Relaxed structures from a DFT study of HfO2 (P21/c); baddeleyite structure, axes a < b < c, β = 100°, in uniaxial strain normal to (001)

They can include metastable forms, forms that only their symmetry keeps from distorting, and reference structures, such as a clean host or a free molecule. Many lattices were held, and may come from another functional.

The crystal (HfO2), relaxed in r2SCAN with its uniaxial tensile strain held at 1.2% and no other strain:
{"group": "P2_1/c", "cell": {"a": 5.109, "b": 5.18, "c": 5.343, "beta": 99.42}, "sites": [["Hf", "4e", 0.2239, 0.5422, 0.2918], ["O", "4e", 0.0516, 0.2427, 0.5233], ["O", "4e", 0.4323, 0.6718, 0.6503]]}

The crystal (HfO2), relaxed in r2SCAN with its uniaxial tensile strain held at 3% and no other strain:
{"group": "P2_1/c", "cell": {"a": 5.109, "b": 5.18, "c": 5.434, "beta": 99.15}, "sites": [["Hf", "4e", 0.2752, 0.0424, 0.2087], ["O", "4e", 0.0649, 0.1791, 0.8575], ["O", "4e", 0.4491, 0.7434, 0.972]]}

The crystal (HfO2), relaxed in r2SCAN with its uniaxial tensile strain held at 6% and no other strain:
{"group": "P2_1/c", "cell": {"a": 5.109, "b": 5.18, "c": 5.58, "beta": 98.38}, "sites": [["Hf", "4e", 0.2728, 0.0417, 0.2095], ["O", "4e", 0.0635, 0.186, 0.8654], ["O", "4e", 0.4496, 0.7443, 0.9601]]}

The crystal (HfO2), relaxed in r2SCAN with its uniaxial tensile strain held at 9% and no other strain:
{"group": "P2_1/c", "cell": {"a": 5.109, "b": 5.18, "c": 5.677, "beta": 90.02}, "sites": [["Hf", "4e", 0.2499, 0.5002, 0.3142], ["O", "4e", 0.0792, 0.2205, 0.1062], ["O", "4e", 0.4208, 0.7204, 0.6062]]}

The crystal (HfO2), relaxed in r2SCAN with its uniaxial tensile strain held at 4.5% and no other strain:
{"group": "P2_1/c", "cell": {"a": 5.109, "b": 5.18, "c": 5.507, "beta": 98.8}, "sites": [["Hf", "4e", 0.226, 0.5421, 0.2908], ["O", "4e", 0.0505, 0.2439, 0.5336], ["O", "4e", 0.4364, 0.6836, 0.6376]]}

The crystal (HfO2), relaxed in r2SCAN with its uniaxial tensile strain held at 7.5% and no other strain:
{"group": "P2_1/c", "cell": {"a": 5.109, "b": 5.18, "c": 5.643, "beta": 97.2}, "sites": [["Hf", "4e", 0.2306, 0.5364, 0.7934], ["O", "4e", 0.0547, 0.2474, 0.0525], ["O", "4e", 0.4342, 0.6911, 0.1294]]}

The crystal (HfO2), relaxed in r2SCAN with its uniaxial tensile strain held at 6.75% and no other strain:
{"group": "P2_1/c", "cell": {"a": 5.109, "b": 5.18, "c": 5.614, "beta": 97.94}, "sites": [["Hf", "4e", 0.2286, 0.5399, 0.2912], ["O", "4e", 0.0517, 0.2453, 0.5453], ["O", "4e", 0.436, 0.6883, 0.6321]]}

The crystal (HfO2), relaxed in PBEsol with its uniaxial tensile strain held at 1.2% and no other strain:
{"group": "P2_1/c", "cell": {"a": 5.096, "b": 5.178, "c": 5.327, "beta": 99.58}, "sites": [["Hf", "4e", 0.2229, 0.5434, 0.2917], ["O", "4e", 0.0522, 0.2423, 0.5218], ["O", "4e", 0.4317, 0.6692, 0.6525]]}

The crystal (HfO2), relaxed in PBEsol with its uniaxial tensile strain held at 3% and no other strain:
{"group": "P2_1/c", "cell": {"a": 5.096, "b": 5.178, "c": 5.419, "beta": 99.36}, "sites": [["Hf", "4e", 0.2237, 0.5437, 0.2912], ["O", "4e", 0.0513, 0.2428, 0.5259], ["O", "4e", 0.4347, 0.6767, 0.6446]]}

The crystal (HfO2), relaxed in PBEsol with its uniaxial tensile strain held at 6% and no other strain:
{"group": "P2_1/c", "cell": {"a": 5.096, "b": 5.178, "c": 5.567, "beta": 98.73}, "sites": [["Hf", "4e", 0.2258, 0.5438, 0.2902], ["O", "4e", 0.0501, 0.2434, 0.5358], ["O", "4e", 0.4366, 0.6834, 0.6366]]}

The crystal (HfO2), relaxed in PBEsol with its uniaxial tensile strain held at 9% and no other strain:
{"group": "P2_1/c", "cell": {"a": 5.096, "b": 5.178, "c": 5.658, "beta": 90.03}, "sites": [["Hf", "4e", 0.2501, 0.0002, 0.1869], ["O", "4e", 0.0787, 0.2203, 0.8948], ["O", "4e", 0.4213, 0.7203, 0.3949]]}

The crystal (HfO2), relaxed in PBEsol with its uniaxial tensile strain held at 4.5% and no other strain:
{"group": "P2_1/c", "cell": {"a": 5.096, "b": 5.178, "c": 5.493, "beta": 99.08}, "sites": [["Hf", "4e", 0.2247, 0.5438, 0.2907], ["O", "4e", 0.0507, 0.2432, 0.5307], ["O", "4e", 0.4362, 0.6812, 0.6396]]}

The crystal (HfO2), relaxed in PBEsol with its uniaxial tensile strain held at 7.5% and no other strain:
{"group": "P2_1/c", "cell": {"a": 5.096, "b": 5.178, "c": 5.64, "beta": 98.33}, "sites": [["Hf", "4e", 0.2275, 0.5433, 0.2897], ["O", "4e", 0.0502, 0.2439, 0.544], ["O", "4e", 0.4369, 0.6868, 0.6324]]}

The crystal (HfO2), relaxed in PBEsol with its uniaxial tensile strain held at 8.25% and no other strain:
{"group": "P2_1/c", "cell": {"a": 5.096, "b": 5.178, "c": 5.675, "beta": 98.06}, "sites": [["Hf", "4e", 0.2712, 0.0425, 0.2103], ["O", "4e", 0.0635, 0.1883, 0.8697], ["O", "4e", 0.4493, 0.7442, 0.9507]]}

The crystal (HfO2), relaxed in PBEsol with its uniaxial tensile strain held at 8.62% and no other strain:
{"group": "P2_1/c", "cell": {"a": 5.096, "b": 5.178, "c": 5.686, "beta": 97.4}, "sites": [["Hf", "4e", 0.23, 0.5391, 0.2923], ["O", "4e", 0.0538, 0.2461, 0.553], ["O", "4e", 0.4344, 0.6898, 0.6292]]}

The crystal (HfO2), relaxed in RPBE with its uniaxial tensile strain held at 1.2% and no other strain:
{"group": "P2_1/c", "cell": {"a": 5.199, "b": 5.238, "c": 5.455, "beta": 99.53}, "sites": [["Hf", "4e", 0.2256, 0.5438, 0.2911], ["O", "4e", 0.0488, 0.2434, 0.529], ["O", "4e", 0.4361, 0.6789, 0.6436]]}

The crystal (HfO2), relaxed in RPBE with its uniaxial tensile strain held at 3% and no other strain:
{"group": "P2_1/c", "cell": {"a": 5.199, "b": 5.238, "c": 5.545, "beta": 99.13}, "sites": [["Hf", "4e", 0.227, 0.5441, 0.2901], ["O", "4e", 0.0479, 0.2438, 0.5365], ["O", "4e", 0.4377, 0.6839, 0.6377]]}

The crystal (HfO2), relaxed in RPBE with its uniaxial tensile strain held at 6% and no other strain:
{"group": "P2_1/c", "cell": {"a": 5.199, "b": 5.238, "c": 5.695, "beta": 98.33}, "sites": [["Hf", "4e", 0.231, 0.5439, 0.2887], ["O", "4e", 0.0478, 0.2444, 0.556], ["O", "4e", 0.4383, 0.6907, 0.6287]]}

The crystal (HfO2), relaxed in RPBE with its uniaxial tensile strain held at 4.5% and no other strain:
{"group": "P2_1/c", "cell": {"a": 5.199, "b": 5.238, "c": 5.62, "beta": 98.76}, "sites": [["Hf", "4e", 0.2286, 0.5443, 0.2891], ["O", "4e", 0.0473, 0.244, 0.545], ["O", "4e", 0.4385, 0.6874, 0.6332]]}

The crystal (HfO2), relaxed in RPBE with its uniaxial tensile strain held at 5.25% and no other strain:
{"group": "P2_1/c", "cell": {"a": 5.199, "b": 5.238, "c": 5.657, "beta": 98.5}, "sites": [["Hf", "4e", 0.2297, 0.5438, 0.289], ["O", "4e", 0.0478, 0.2443, 0.5502], ["O", "4e", 0.4382, 0.6891, 0.6311]]}

The crystal (HfO2), relaxed in RPBE with its uniaxial tensile strain held at 5.61% and no other strain:
{"group": "P2_1/c", "cell": {"a": 5.199, "b": 5.238, "c": 5.673, "beta": 98.29}, "sites": [["Hf", "4e", 0.2304, 0.5431, 0.2894], ["O", "4e", 0.0484, 0.2448, 0.5529], ["O", "4e", 0.4379, 0.69, 0.63]]}
